Relaxed structures: Fm-3m PtSn2(110) on C2/m Sc2Si2O7(010)

3 cells of PtSn2(110) on 3 of Sc2Si2O7(010), with [1-10] along [001]; the film is strained by +2.8% and −1.8% in the plane and −0.7% along its normal. The learned potential PET-MAD placed the film on the substrate, for up to three pairs of terminations. DFT then relaxed up to 6 Å on each side of the interface, with the rest of the substrate held and the rest of the film rigid, and the same atoms of each slab alone.

The interface (105 O, 18 Pt, 30 Sc, 30 Si and 36 Sn atoms), relaxed in r2SCAN+rVV10:
219
Lattice="4.681 0 0 0.3818 19.0594 0 0 0 48" pbc="T T F"
O 0.714 1.758 7.05
O 2.531 4.596 7.047
O 3.962 8.111 7.05
O 1.098 10.949 7.047
O 2.529 14.464 7.05
O 4.346 17.302 7.047
Sc 3.964 3.176 7.131
Sc 2.531 9.529 7.131
Sc 1.098 15.883 7.131
O 2.34 0 8.238
O 0.907 6.353 8.238
O 4.155 12.706 8.238
Si 1.558 1.4 8.376
Si 1.691 4.953 8.375
Si 4.806 7.753 8.376
Si 0.258 11.306 8.375
Si 3.373 14.107 8.376
Si 3.506 17.659 8.375
O 2.842 2.424 8.577
O 0.405 3.931 8.578
O 1.409 8.777 8.577
O 3.652 10.284 8.578
O 4.657 15.13 8.577
O 2.219 16.637 8.578
O 0.653 1.441 9.749
O 2.595 4.913 9.75
O 3.901 7.794 9.749
O 1.162 11.266 9.75
O 2.468 14.147 9.749
O 4.41 17.619 9.75
Sc 3.964 3.177 10.156
Sc 2.531 9.531 10.156
Sc 1.098 15.884 10.156
Sc 0 0.001 11.086
Sc 3.248 6.354 11.086
Sc 1.815 12.707 11.086
O 3.315 1.674 11.402
O 4.612 4.68 11.403
O 1.882 8.027 11.402
O 3.179 11.034 11.403
O 0.449 14.381 11.402
O 1.746 17.387 11.403
O 1.155 0.674 12.73
Si 2.374 1.752 12.73
O 1.624 3.177 12.73
Si 0.874 4.601 12.73
O 2.093 5.679 12.73
O 4.403 7.027 12.73
Si 0.941 8.105 12.73
O 0.191 9.53 12.73
Si 4.122 10.954 12.73
O 0.66 12.033 12.73
O 2.97 13.38 12.73
Si 4.189 14.458 12.73
O 3.439 15.883 12.73
Si 2.689 17.307 12.73
O 3.908 18.386 12.73
O 3.303 1.675 14.07
O 4.626 4.678 14.07
O 1.869 8.028 14.07
O 3.193 11.031 14.07
O 0.436 14.381 14.07
O 1.76 17.385 14.07
Sc 0 0 14.35
Sc 3.248 6.353 14.35
Sc 1.815 12.706 14.35
Sc 3.964 3.177 15.358
Sc 2.531 9.53 15.358
Sc 1.098 15.883 15.358
O 0.662 1.502 15.638
O 2.586 4.851 15.638
O 3.91 7.855 15.638
O 1.153 11.204 15.638
O 2.477 14.208 15.638
O 4.401 17.558 15.638
O 2.341 0 16.978
Si 1.591 1.424 16.978
O 2.809 2.503 16.978
O 0.439 3.85 16.978
Si 1.657 4.929 16.978
O 0.907 6.353 16.978
Si 0.158 7.778 16.978
O 1.376 8.856 16.978
O 3.687 10.203 16.978
Si 4.905 11.282 16.978
O 4.155 12.706 16.978
Si 3.406 14.131 16.978
O 4.624 15.209 16.978
O 2.253 16.556 16.978
Si 3.472 17.635 16.978
O 0.662 1.502 18.318
O 2.586 4.851 18.318
O 3.91 7.855 18.318
O 1.153 11.204 18.318
O 2.477 14.208 18.318
O 4.401 17.558 18.318
Sc 3.964 3.177 18.598
Sc 2.531 9.53 18.598
Sc 1.098 15.883 18.598
Sc 0 0 19.606
Sc 3.248 6.353 19.606
Sc 1.815 12.706 19.606
O 3.303 1.675 19.886
O 4.626 4.678 19.886
O 1.869 8.028 19.886
O 3.193 11.031 19.886
O 0.436 14.381 19.886
O 1.76 17.385 19.886
O 1.155 0.674 21.226
Si 2.374 1.752 21.226
O 1.624 3.177 21.226
Si 0.874 4.601 21.226
O 2.093 5.679 21.226
O 4.403 7.027 21.226
Si 0.941 8.105 21.226
O 0.191 9.53 21.226
Si 4.122 10.954 21.226
O 0.66 12.033 21.226
O 2.97 13.38 21.226
Si 4.189 14.458 21.226
O 3.439 15.883 21.226
Si 2.689 17.307 21.226
O 3.908 18.386 21.226
O 3.308 1.667 22.564
O 4.61 4.667 22.557
O 1.871 8.017 22.559
O 3.195 11.041 22.556
O 0.45 14.395 22.555
O 1.755 17.398 22.563
Sc 1.814 12.713 22.845
Sc 3.247 6.348 22.851
Sc 5.06 19.056 22.868
Sc 3.926 3.172 23.828
Sc 2.54 9.531 23.796
Sc 1.136 15.893 23.822
O 2.54 4.849 24.109
O 1.185 11.176 24.116
O 2.51 14.243 24.082
O 0.636 1.395 24.245
O 3.88 7.858 24.164
O 4.436 17.662 24.268
O 4.202 12.707 25.35
O 2.766 2.445 25.434
O 0.365 3.892 25.409
O 1.424 8.799 25.418
O 3.667 10.253 25.408
Si 3.438 14.111 25.427
O 4.7 15.158 25.398
O 2.288 16.613 25.444
Si 1.619 4.952 25.465
O 0.833 6.349 25.485
Si 4.824 7.789 25.491
Si 0.253 11.29 25.454
Si 1.535 1.374 25.608
Si 3.536 17.665 25.635
O 2.731 19.056 25.86
O 2.513 4.787 26.788
O 1.092 11.082 26.82
O 2.563 14.259 26.763
O 0.602 1.707 26.916
Sc 3.796 3.312 26.922
O 4.013 8.063 26.886
Sc 2.482 9.623 26.923
Sc 1.253 15.726 26.911
O 4.435 17.304 26.957
Sn 4.614 7.763 29.016
Sn 0.418 1.282 29.079
Sn 4.53 17.418 29.266
Sn 4.709 10.903 29.368
Sn 0.316 4.622 29.508
Sn 4.513 14.078 29.452
Pt 2.839 2.811 29.645
Pt 2.283 9.25 29.639
Pt 2.084 15.787 29.672
Sn 2.266 1.241 31.731
Sn 2.438 4.466 31.743
Sn 2.384 7.566 31.722
Sn 2.375 14.003 31.709
Sn 2.402 10.866 31.779
Sn 2.512 17.259 31.821
Pt 4.752 5.994 31.918
Pt 4.742 12.432 31.862
Pt 4.903 18.744 31.952
Sn 4.59 1.288 34.065
Pt 2.269 2.857 34.064
Sn 4.63 4.427 34.063
Sn 4.718 7.641 34.065
Pt 2.396 9.211 34.064
Sn 4.757 10.78 34.063
Sn 4.845 13.994 34.065
Pt 2.524 15.564 34.064
Sn 4.884 17.134 34.063
Sn 2.225 1.251 36.329
Sn 2.313 4.464 36.331
Pt 4.673 6.034 36.33
Sn 2.353 7.604 36.329
Sn 2.441 10.818 36.331
Pt 4.801 12.387 36.33
Sn 2.48 13.957 36.329
Sn 2.568 17.171 36.331
Pt 4.928 18.74 36.33
Pt 2.269 2.858 38.54
Pt 2.397 9.211 38.54
Pt 2.524 15.564 38.54
Sn 4.593 1.304 38.607
Sn 4.625 4.411 38.61
Sn 4.721 7.657 38.607
Sn 4.752 10.764 38.61
Sn 4.848 14.011 38.607
Sn 4.879 17.117 38.61
Pt 4.672 6.037 40.71
Pt 4.799 12.391 40.71
Pt 4.926 18.744 40.71
Sn 2.219 1.278 40.949
Sn 2.346 7.631 40.949
Sn 2.473 13.984 40.949
Sn 2.314 4.431 40.96
Sn 2.442 10.784 40.96
Sn 2.569 17.137 40.96

The strained slab of Fm-3m PtSn2(110) alone (18 Pt and 36 Sn atoms), relaxed in r2SCAN+rVV10:
54
Lattice="4.681 0 0 0.3818 19.0594 0 0 0 25.6" pbc="T T F"
Sn 4.596 1.284 7.031
Sn 4.627 4.482 7.028
Sn 4.723 7.636 7.031
Sn 4.754 10.835 7.028
Sn 4.851 13.989 7.031
Sn 4.882 17.189 7.028
Pt 2.272 2.882 7.34
Pt 2.398 9.235 7.34
Pt 2.526 15.588 7.34
Sn 2.224 1.246 9.384
Sn 2.318 4.518 9.384
Sn 2.351 7.599 9.384
Sn 2.445 10.871 9.384
Sn 2.478 13.952 9.384
Sn 2.572 17.224 9.383
Pt 4.675 6.058 9.487
Pt 4.802 12.411 9.488
Pt 4.929 18.764 9.488
Sn 4.592 1.311 11.669
Pt 2.271 2.881 11.667
Sn 4.631 4.451 11.666
Sn 4.719 7.664 11.669
Pt 2.398 9.234 11.667
Sn 4.758 10.804 11.666
Sn 4.846 14.018 11.669
Pt 2.525 15.587 11.667
Sn 4.885 17.157 11.666
Sn 2.227 1.274 13.932
Sn 2.315 4.488 13.935
Pt 4.675 6.058 13.934
Sn 2.354 7.627 13.932
Sn 2.442 10.841 13.935
Pt 4.802 12.411 13.934
Sn 2.481 13.98 13.932
Sn 2.569 17.194 13.935
Pt 4.929 18.764 13.934
Pt 2.271 2.881 16.144
Pt 2.398 9.235 16.144
Pt 2.525 15.588 16.144
Sn 4.595 1.328 16.211
Sn 4.626 4.435 16.213
Sn 4.722 7.681 16.211
Sn 4.754 10.788 16.213
Sn 4.85 14.034 16.211
Sn 4.881 17.141 16.213
Pt 4.673 6.061 18.314
Pt 4.8 12.414 18.314
Pt 4.928 18.767 18.314
Sn 2.22 1.302 18.552
Sn 2.316 4.454 18.563
Sn 2.347 7.655 18.552
Sn 2.443 10.807 18.563
Sn 2.474 14.008 18.552
Sn 2.57 17.16 18.563
